Relaxed point defects in YScO3 (Ibca)

Each is one defect in a periodic cell, named by the atoms that it adds and removes. Nearby atoms may have rearranged, and its site needn't be the most stable one. Unless it was free, the lattice is the bulk crystal's, which may come from another functional.

Sc in place of one O atom (O47Sc17Y16, charge +1, atomic moments summing to 1.6 μB), loosely relaxed in r2SCAN:
80
Lattice="-10.1873 0 0 0 -10.2126 0 0 0 10.2933" pbc="T T T"
Y -10.17 -7.728 0.343
Y -5.109 -2.575 0.334
O -1.627 -8.976 1.212
O -8.642 -6.348 1.16
O -3.526 -3.89 1.194
O -6.813 -1.286 1.154
O -6.369 -8.753 1.254
O -4.01 -6.666 1.289
O -9.078 -3.58 1.291
O -1.214 -1.617 1.279
O -1.203 -6.229 1.648
O -6.3 -4.043 1.632
O -3.895 -1.154 1.623
Sc -7.842 -10.054 2.448
Sc -5.255 -10.207 2.549
Sc -7.6 -2.737 2.547
Sc -2.566 -2.594 2.55
Sc -2.539 -7.621 2.573
Sc -7.579 -7.329 2.582
Sc -9.887 -5.088 2.551
Sc -4.682 -5.098 2.571
Sc -0.582 -0.028 2.566
O -3.898 -9.063 3.5
O -1.218 -4.004 3.483
O -6.244 -6.085 3.562
O -9.08 -1.002 3.552
O -9.086 -6.53 3.842
O -4.011 -3.554 3.846
O -6.292 -1.437 3.813
O -6.813 -8.881 3.94
O -1.176 -8.636 3.855
O -3.496 -6.333 3.926
O -8.612 -3.807 3.947
O -1.689 -1.268 3.939
Y -5.114 -7.625 4.789
Y -0.041 -2.522 4.777
Y -2.549 -9.858 5.16
Y -7.67 -5.371 5.183
Y -2.565 -4.769 5.156
Y -7.598 -0.306 5.335
Y 0.001 -7.642 5.467
Y -5.093 -2.531 5.491
O -6.685 -3.822 6.335
O -8.61 -8.929 6.363
O -3.971 -8.644 6.413
O -6.22 -6.594 6.429
O -1.608 -6.341 6.352
O -1.13 -3.555 6.433
O -9.087 -1.526 6.41
O -3.499 -1.232 6.354
O -1.196 -9.085 6.791
O -9.018 -6.179 6.791
O -3.92 -3.977 6.797
O -6.264 -1.121 6.873
Sc -9.866 -10.197 7.689
Sc -4.661 -10.195 7.693
Sc -7.656 -7.586 7.684
Sc -2.544 -7.643 7.711
Sc -5.456 -5.094 7.712
Sc -0.402 -5.102 7.719
Sc -7.671 -2.609 7.697
Sc -2.552 -2.559 7.719
O -6.216 -8.995 8.448
O -3.913 -6.209 8.63
O -9.021 -4.001 8.617
O -1.208 -1.099 8.61
O -9.039 -8.664 8.953
O -1.114 -6.669 9
O -6.238 -3.568 8.986
O -3.987 -1.545 8.999
O -8.622 -1.283 8.964
O -3.494 -8.961 9.068
O -6.698 -6.34 9.077
O -1.609 -3.857 9.083
Y -7.511 -9.975 9.916
Y -5.107 -7.651 9.917
Y 0.001 -2.512 9.94
Y -7.684 -4.786 10.235
Y -2.54 -5.452 10.282
Y -2.549 -0.339 10.256

Sc in place of one O atom (O47Sc17Y16, charge +3), relaxed in r2SCAN:
80
Lattice="-10.1873 0 0 0 -10.2126 0 0 0 10.2933" pbc="T T T"
Y -0.014 -7.691 0.327
Y -5.11 -2.585 0.319
O -1.617 -8.978 1.213
O -8.637 -6.353 1.16
O -3.532 -3.878 1.188
O -6.872 -1.258 1.218
O -6.385 -8.799 1.293
O -4.012 -6.674 1.298
O -9.077 -3.588 1.295
O -1.186 -1.588 1.276
O -1.214 -6.224 1.648
O -6.303 -4.048 1.622
O -3.895 -1.136 1.591
Sc -7.772 -10.081 2.443
Sc -7.62 -2.801 2.535
Sc -2.533 -7.6 2.571
Sc -7.564 -7.264 2.583
Sc -9.903 -5.09 2.554
Sc -4.673 -5.088 2.566
Sc -2.543 -2.62 2.55
Sc -5.147 -0.044 2.591
Sc -0.64 -0.032 2.57
O -3.906 -9.076 3.528
O -6.266 -6.088 3.541
O -1.219 -3.995 3.475
O -9.031 -0.975 3.472
O -1.161 -8.649 3.849
O -9.069 -6.554 3.824
O -4.001 -3.545 3.835
O -6.201 -1.358 3.826
O -6.927 -8.882 3.881
O -3.518 -6.341 3.933
O -1.677 -1.255 3.926
O -8.621 -3.807 3.952
Y -5.11 -7.619 4.804
Y -0.042 -2.519 4.785
Y -2.536 -9.858 5.195
Y -7.683 -5.363 5.206
Y -2.566 -4.772 5.16
Y -7.583 -0.301 5.38
Y -0.003 -7.64 5.48
Y -5.081 -2.533 5.505
O -6.685 -3.821 6.337
O -8.608 -8.93 6.378
O -3.979 -8.644 6.411
O -6.231 -6.602 6.42
O -1.608 -6.342 6.352
O -1.127 -3.551 6.419
O -9.085 -1.514 6.399
O -3.491 -1.233 6.36
O -1.193 -9.077 6.805
O -9.02 -6.186 6.796
O -3.917 -3.984 6.796
O -6.261 -1.127 6.894
Sc -9.876 -10.203 7.691
Sc -4.653 -10.203 7.696
Sc -7.661 -7.571 7.678
Sc -2.551 -7.634 7.711
Sc -5.454 -5.095 7.71
Sc -0.41 -5.101 7.711
Sc -7.668 -2.615 7.704
Sc -2.555 -2.57 7.712
O -6.224 -9.017 8.465
O -3.922 -6.212 8.632
O -9.023 -4.004 8.608
O -1.202 -1.112 8.604
O -9.051 -8.678 8.986
O -1.119 -6.663 9.004
O -6.241 -3.569 8.988
O -3.995 -1.541 9.002
O -8.623 -1.284 8.994
O -3.5 -8.956 9.072
O -6.697 -6.352 9.075
O -1.614 -3.864 9.073
Y -7.519 -9.939 9.881
Y -5.097 -7.646 9.913
Y -0.015 -2.545 9.919
Y -7.687 -4.793 10.211
Y -2.536 -0.335 10.219
Y -2.559 -5.445 10.267

Sc in place of one O atom (O47Sc17Y16, charge +5), loosely relaxed in r2SCAN:
80
Lattice="-10.1873 0 0 0 -10.2126 0 0 0 10.2933" pbc="T T T"
Y -10.164 -7.638 0.294
Y -5.027 -2.555 0.286
O -1.516 -8.973 1.203
O -8.635 -6.252 1.195
O -3.515 -3.91 1.182
O -6.476 -0.845 1.222
O -4.058 -6.739 1.273
O -9.026 -3.517 1.312
O -1.099 -1.571 1.27
O -8.644 -8.978 1.469
O -1.211 -6.203 1.63
O -6.269 -3.956 1.62
O -3.749 -1.194 1.596
Sc -2.5 -7.614 2.547
Sc -9.914 -5.045 2.54
Sc -2.483 -2.666 2.521
Sc -4.683 -5.091 2.55
Sc -7.603 -2.875 2.628
Sc -0.626 -0.056 2.6
Sc -7.699 -0.013 2.573
Sc -7.742 -7.255 2.655
Sc -4.968 -0.316 2.776
O -3.849 -9.102 3.506
O -6.312 -6.107 3.502
O -1.199 -3.993 3.494
O -9.078 -1.001 3.477
O -6.704 -8.928 3.661
O -1.117 -8.656 3.841
O -9.121 -6.544 3.848
O -3.996 -3.515 3.817
O -3.507 -6.327 3.885
O -6.306 -1.473 3.853
O -1.673 -1.245 3.9
O -8.628 -3.836 3.971
Y -5.071 -7.608 4.756
Y -0.049 -2.523 4.818
Y -2.562 -4.774 5.149
Y -2.504 -9.853 5.208
Y -7.667 -5.375 5.231
Y -0.01 -7.628 5.499
Y -5.058 -2.569 5.542
Y -7.538 -0.301 5.456
O -8.548 -8.889 6.321
O -1.595 -6.331 6.336
O -3.481 -1.232 6.341
O -3.967 -8.642 6.395
O -6.205 -6.612 6.408
O -6.678 -3.831 6.354
O -1.123 -3.55 6.423
O -9.045 -1.502 6.409
O -1.166 -9.072 6.802
O -9.003 -6.185 6.808
O -3.905 -3.989 6.796
O -6.234 -1.127 6.925
Sc -9.881 -10.206 7.679
Sc -4.616 -10.2 7.699
Sc -2.502 -7.631 7.678
Sc -7.653 -7.548 7.668
Sc -5.451 -5.071 7.687
Sc -0.397 -5.095 7.706
Sc -7.648 -2.631 7.724
Sc -2.532 -2.566 7.702
O -6.198 -9.027 8.547
O -3.886 -6.194 8.576
O -8.995 -4.008 8.615
O -1.161 -1.12 8.586
O -9.071 -8.679 8.925
O -3.435 -8.947 9.042
O -1.104 -6.642 8.981
O -6.205 -3.541 8.988
O -3.929 -1.518 8.991
O -8.6 -1.295 9.037
O -6.682 -6.338 9.075
O -1.611 -3.867 9.068
Y -4.988 -7.571 9.757
Y -7.585 -9.932 9.863
Y -0.014 -2.577 9.906
Y -7.639 -4.756 10.227
Y -2.461 -0.313 10.206
Y -2.542 -5.442 10.254

Sc in place of one O atom (O47Sc17Y16, charge -1, atomic moments summing to 1.6 μB), loosely relaxed in r2SCAN:
80
Lattice="-10.1873 0 0 0 -10.2126 0 0 0 10.2933" pbc="T T T"
Y -2.657 -0.36 0.039
Y -10.164 -7.764 0.351
Y -5.146 -2.48 0.35
O -1.639 -8.994 1.228
O -8.669 -6.334 1.168
O -3.523 -3.918 1.201
O -6.911 -1.278 1.249
O -6.537 -8.626 1.275
O -4.015 -6.691 1.287
O -9.072 -3.581 1.318
O -1.225 -1.635 1.304
O -1.21 -6.244 1.65
O -6.291 -4.032 1.653
O -3.89 -1.26 1.784
Sc -5.298 -10.146 2.427
Sc -7.927 -10.027 2.428
Sc -2.555 -7.646 2.577
Sc -7.582 -7.306 2.582
Sc -9.892 -5.092 2.559
Sc -4.677 -5.101 2.564
Sc -7.578 -2.729 2.603
Sc -2.577 -2.63 2.568
Sc -0.613 -0.047 2.583
O -3.912 -9.066 3.485
O -1.206 -4.035 3.518
O -6.241 -6.074 3.583
O -9.067 -1.031 3.578
O -6.801 -8.892 3.926
O -1.2 -8.648 3.874
O -9.095 -6.509 3.865
O -3.496 -6.352 3.932
O -4.004 -3.602 3.877
O -6.274 -1.477 3.862
O -8.615 -3.819 3.975
O -1.686 -1.302 3.984
Y -5.119 -7.648 4.8
Y -0.032 -2.534 4.803
Y -2.582 -9.878 5.172
Y -7.658 -5.369 5.203
Y -2.55 -4.799 5.173
Y -7.57 -0.316 5.337
Y -10.169 -7.663 5.459
Y -5.067 -2.538 5.512
O -1.57 -6.359 6.346
O -8.594 -8.932 6.361
O -3.962 -8.636 6.403
O -6.198 -6.568 6.436
O -6.669 -3.826 6.355
O -1.084 -3.603 6.441
O -9.074 -1.527 6.428
O -3.479 -1.257 6.389
O -1.172 -9.112 6.766
O -9.005 -6.179 6.789
O -3.894 -4.012 6.806
O -6.253 -1.15 6.898
Sc -9.847 -10.194 7.716
Sc -2.539 -7.67 7.687
Sc -7.636 -7.582 7.709
Sc -5.435 -5.11 7.746
Sc -0.371 -5.122 7.738
Sc -7.647 -2.611 7.72
Sc -2.491 -2.566 7.741
Sc -4.67 -0.056 7.828
O -6.207 -8.922 8.321
O -3.896 -6.247 8.631
O -8.995 -4.003 8.644
O -1.174 -1.089 8.639
O -3.362 -8.983 9
O -9.001 -8.657 8.964
O -1.094 -6.682 9.005
O -6.227 -3.569 9.008
O -3.839 -1.744 9.016
O -8.591 -1.28 8.981
O -6.67 -6.344 9.114
O -1.547 -3.884 9.106
Y -7.392 -9.993 9.891
Y -5.06 -7.76 9.921
Y -10.169 -2.485 9.97
Y -2.543 -5.465 10.277
Y -7.659 -4.787 10.264

Sc in place of one O atom (O47Sc17Y16, charge -3), loosely relaxed in r2SCAN:
80
Lattice="-10.1873 0 0 0 -10.2126 0 0 0 10.2933" pbc="T T T"
Y -2.534 -5.431 0.049
Y -5.13 -2.53 0.353
Y -0.011 -7.641 0.679
O -3.533 -3.859 1.182
O -9.044 -3.582 1.235
O -6.739 -1.225 1.155
O -1.706 -8.966 1.328
O -6.26 -8.674 1.264
O -4.023 -6.613 1.314
O -1.122 -1.588 1.257
O -8.555 -6.305 1.369
O -6.289 -4.034 1.622
O -3.892 -1.092 1.581
O -1.25 -6.13 1.719
O -9.012 -9.084 1.79
Sc -2.57 -2.515 2.507
Sc -5.488 -0.025 2.502
Sc -2.66 -7.683 2.622
Sc -4.77 -5.09 2.579
Sc -9.811 -5.015 2.593
Sc -7.648 -2.553 2.566
Sc -0.389 -10.183 2.693
Sc -7.673 -7.695 2.717
O -9.008 -1.197 3.335
O -3.9 -9.128 3.495
O -6.326 -6.232 3.517
O -1.215 -3.934 3.474
O -6.545 -9.138 3.819
O -3.994 -3.573 3.834
O -6.252 -1.579 3.821
O -1.741 -1.219 3.844
O -1.248 -8.525 3.853
O -9.221 -6.465 3.869
O -8.577 -3.845 3.94
O -3.566 -6.344 3.969
Y -0.031 -2.454 4.733
Y -5.158 -7.717 4.772
Y -2.518 -4.801 5.104
Y -7.766 -0.189 5.134
Y -2.459 -9.874 5.205
Y -7.642 -5.442 5.182
Y -10.034 -7.81 5.294
Y -5.117 -2.503 5.455
O -6.632 -3.838 6.343
O -8.882 -1.806 6.348
O -4.006 -8.678 6.44
O -5.939 -6.423 6.407
O -1.537 -6.337 6.406
O -1.117 -3.537 6.405
O -3.484 -1.237 6.355
O -3.857 -3.98 6.747
O -6.25 -1.053 6.797
O -8.97 -6.356 6.896
O -8.707 -9.092 6.952
O -1.23 -8.997 7
Sc -9.974 -0.4 7.534
Sc -7.264 -7.659 7.582
Sc -2.701 -7.604 7.667
Sc -5.371 -5.026 7.734
Sc -0.382 -4.999 7.691
Sc -2.6 -2.597 7.707
Sc -7.565 -2.545 7.7
Sc -4.711 -0.03 7.726
Sc -9.979 -7.882 8.075
O -8.983 -4.012 8.587
O -1.264 -1.307 8.566
O -6.25 -9.127 8.663
O -3.821 -6.173 8.671
O -6.455 -6.285 9.047
O -6.203 -3.553 9.014
O -3.971 -1.546 8.994
O -8.564 -1.294 9.032
O -3.506 -8.949 9.078
O -1.068 -6.656 9.073
O -1.583 -3.916 9.068
Y -10.149 -2.568 9.936
Y -5.086 -7.681 9.992
Y -7.78 -9.826 10.227
Y -7.665 -4.91 10.235
Y -2.416 -0.275 10.228

Sc in place of one O atom (O47Sc17Y16, charge +2, atomic moments summing to 0.7 μB), loosely relaxed in r2SCAN:
80
Lattice="-10.1873 0 0 0 -10.2126 0 0 0 10.2933" pbc="T T T"
Y -0.002 -7.708 0.336
Y -5.114 -2.574 0.32
O -1.636 -8.971 1.209
O -8.628 -6.367 1.162
O -3.533 -3.878 1.189
O -6.853 -1.289 1.166
O -6.327 -8.822 1.275
O -4.007 -6.669 1.291
O -9.07 -3.59 1.296
O -1.223 -1.607 1.279
O -1.202 -6.221 1.647
O -6.292 -4.058 1.617
O -3.919 -1.127 1.613
Sc -7.847 -10.127 2.429
Sc -7.569 -2.791 2.539
Sc -5.201 -10.2 2.589
Sc -2.532 -7.603 2.573
Sc -7.571 -7.342 2.592
Sc -9.884 -5.09 2.553
Sc -4.677 -5.103 2.569
Sc -2.566 -2.611 2.553
Sc -0.648 -0.03 2.564
O -3.89 -9.068 3.511
O -1.216 -3.997 3.479
O -6.247 -6.094 3.556
O -9.106 -0.906 3.566
O -9.07 -6.552 3.837
O -4.012 -3.553 3.842
O -6.272 -1.419 3.792
O -6.797 -8.917 3.902
O -1.174 -8.634 3.853
O -3.5 -6.336 3.929
O -1.703 -1.264 3.933
O -8.613 -3.794 3.95
Y -5.111 -7.619 4.8
Y -0.045 -2.511 4.782
Y -2.539 -9.854 5.186
Y -7.672 -5.368 5.187
Y -2.564 -4.766 5.158
Y -7.587 -0.292 5.355
Y -0.002 -7.636 5.475
Y -5.088 -2.533 5.498
O -6.682 -3.824 6.335
O -8.605 -8.92 6.365
O -3.972 -8.642 6.415
O -6.226 -6.598 6.425
O -1.607 -6.335 6.354
O -1.129 -3.545 6.425
O -9.083 -1.521 6.406
O -3.497 -1.231 6.355
O -1.192 -9.078 6.799
O -9.016 -6.176 6.792
O -3.919 -3.977 6.797
O -6.259 -1.126 6.875
Sc -9.87 -10.201 7.689
Sc -4.66 -10.198 7.692
Sc -7.66 -7.574 7.678
Sc -2.546 -7.632 7.712
Sc -5.455 -5.093 7.711
Sc -0.404 -5.094 7.717
Sc -7.67 -2.611 7.698
Sc -2.551 -2.562 7.715
O -6.225 -9.014 8.46
O -3.915 -6.21 8.632
O -9.022 -3.997 8.617
O -1.204 -1.1 8.611
O -9.05 -8.666 8.966
O -1.115 -6.659 9.003
O -6.24 -3.574 8.986
O -3.994 -1.54 8.998
O -8.619 -1.277 8.971
O -3.497 -8.957 9.066
O -6.693 -6.352 9.076
O -1.608 -3.852 9.08
Y -7.527 -9.948 9.904
Y -5.098 -7.654 9.914
Y 0.001 -2.519 9.94
Y -7.688 -4.8 10.222
Y -2.553 -0.336 10.236
Y -2.547 -5.44 10.275

Sc in place of one O atom (O47Sc17Y16, charge +4, atomic moments summing to 0.5 μB), relaxed in r2SCAN:
80
Lattice="-10.1873 0 0 0 -10.2126 0 0 0 10.2933" pbc="T T T"
Y 0 -7.651 0.304
Y -5.05 -2.578 0.287
O -1.578 -8.957 1.205
O -8.621 -6.309 1.176
O -3.498 -3.883 1.181
O -6.755 -1.19 1.231
O -4 -6.686 1.269
O -9.021 -3.559 1.292
O -1.099 -1.546 1.27
O -8.858 -9.093 1.55
O -1.195 -6.193 1.632
O -6.253 -4.048 1.593
O -3.81 -1.17 1.583
Sc -4.657 -5.101 2.547
Sc -9.892 -5.049 2.54
Sc -7.542 -2.877 2.543
Sc -2.492 -2.62 2.53
Sc -0.582 -10.209 2.578
Sc -2.502 -7.594 2.555
Sc -7.704 -7.291 2.645
Sc -7.707 -0.033 2.585
Sc -5.024 -0.155 2.671
O -3.845 -9.077 3.521
O -6.301 -6.118 3.502
O -1.188 -3.974 3.477
O -9.077 -0.938 3.565
O -6.769 -8.92 3.75
O -1.117 -8.631 3.841
O -9.099 -6.544 3.842
O -3.983 -3.527 3.815
O -6.264 -1.413 3.838
O -3.505 -6.326 3.905
O -8.6 -3.809 3.946
O -1.65 -1.222 3.891
Y -5.08 -7.608 4.769
Y -0.025 -2.508 4.799
Y -2.547 -4.762 5.142
Y -2.499 -9.85 5.197
Y -7.661 -5.361 5.214
Y -10.183 -7.629 5.502
Y -5.05 -2.543 5.51
Y -7.54 -0.297 5.451
O -8.558 -8.899 6.35
O -1.585 -6.326 6.332
O -6.661 -3.823 6.34
O -3.466 -1.227 6.344
O -3.964 -8.64 6.396
O -6.208 -6.61 6.405
O -1.11 -3.54 6.413
O -9.04 -1.511 6.424
O -1.161 -9.07 6.802
O -8.991 -6.181 6.803
O -3.893 -3.979 6.785
O -6.219 -1.134 6.913
Sc -9.86 -10.197 7.694
Sc -4.619 -10.198 7.699
Sc -7.632 -7.563 7.673
Sc -2.513 -7.622 7.681
Sc -5.431 -5.082 7.685
Sc -0.387 -5.085 7.7
Sc -7.631 -2.618 7.72
Sc -2.525 -2.558 7.7
O -6.207 -9.041 8.536
O -3.882 -6.199 8.592
O -8.989 -3.997 8.606
O -1.158 -1.107 8.596
O -3.437 -8.948 9.035
O -9.055 -8.677 8.961
O -1.098 -6.635 8.977
O -6.201 -3.57 8.979
O -3.941 -1.528 8.992
O -8.579 -1.271 9.027
O -6.66 -6.356 9.066
O -1.588 -3.851 9.064
Y -4.998 -7.607 9.819
Y -7.567 -9.916 9.933
Y -10.178 -2.554 9.909
Y -7.646 -4.795 10.202
Y -2.485 -0.318 10.213
Y -2.532 -5.427 10.251

Sc in place of one O atom (O47Sc17Y16, charge -2, atomic moments summing to 0.6 μB), loosely relaxed in r2SCAN:
80
Lattice="-10.1873 0 0 0 -10.2126 0 0 0 10.2933" pbc="T T T"
Y -2.657 -0.353 0.045
Y -5.17 -2.468 0.306
Y -10.136 -7.805 0.368
O -1.659 -8.983 1.232
O -8.685 -6.33 1.187
O -3.523 -3.919 1.2
O -6.66 -8.646 1.279
O -4.047 -6.67 1.291
O -9.073 -3.581 1.319
O -1.257 -1.652 1.298
O -6.885 -1.241 1.268
O -1.224 -6.237 1.655
O -6.298 -4.014 1.651
O -3.89 -1.279 1.805
Sc -5.232 -10.178 2.413
Sc -7.944 -9.996 2.403
Sc -0.608 -10.205 2.57
Sc -2.579 -7.635 2.572
Sc -7.652 -7.288 2.632
Sc -9.907 -5.074 2.553
Sc -4.696 -5.086 2.562
Sc -7.59 -2.704 2.601
Sc -2.56 -2.64 2.562
O -3.948 -9.072 3.476
O -1.201 -4.024 3.528
O -9.021 -1.042 3.516
O -6.263 -6.057 3.606
O -6.25 -1.497 3.843
O -6.82 -8.899 3.907
O -1.282 -8.604 3.893
O -9.117 -6.433 3.896
O -3.52 -6.35 3.939
O -3.986 -3.613 3.875
O -8.603 -3.782 3.988
O -1.657 -1.275 3.974
Y -5.14 -7.642 4.8
Y -0.023 -2.514 4.811
Y -2.595 -9.875 5.178
Y -7.665 -5.329 5.24
Y -2.533 -4.816 5.176
Y -7.573 -0.31 5.305
Y -10.157 -7.679 5.43
Y -5.051 -2.552 5.492
O -8.581 -8.929 6.361
O -3.961 -8.62 6.39
O -6.213 -6.581 6.435
O -1.555 -6.365 6.352
O -6.623 -3.822 6.378
O -1.065 -3.605 6.443
O -9.07 -1.495 6.397
O -3.465 -1.275 6.39
O -1.175 -9.113 6.751
O -9.001 -6.185 6.803
O -3.868 -4.034 6.805
O -6.224 -1.125 6.788
Sc -9.848 -10.196 7.706
Sc -2.534 -7.682 7.687
Sc -7.637 -7.6 7.719
Sc -5.415 -5.142 7.748
Sc -2.476 -2.575 7.745
Sc -0.347 -5.122 7.757
Sc -7.53 -2.545 7.798
Sc -4.7 -0.108 7.844
O -6.196 -8.94 8.329
O -3.891 -6.275 8.642
O -1.195 -1.089 8.625
O -8.969 -3.992 8.671
O -8.66 -1.258 8.935
O -3.375 -9 8.989
O -8.994 -8.655 8.958
O -1.085 -6.691 9.018
O -6.162 -3.683 9.025
O -3.829 -1.743 9.019
O -6.68 -6.384 9.13
O -1.54 -3.889 9.112
Y -7.37 -10.06 9.857
Y -5.071 -7.787 9.948
Y -10.164 -2.455 9.981
Y -2.547 -5.469 10.276
Y -7.656 -4.811 10.268
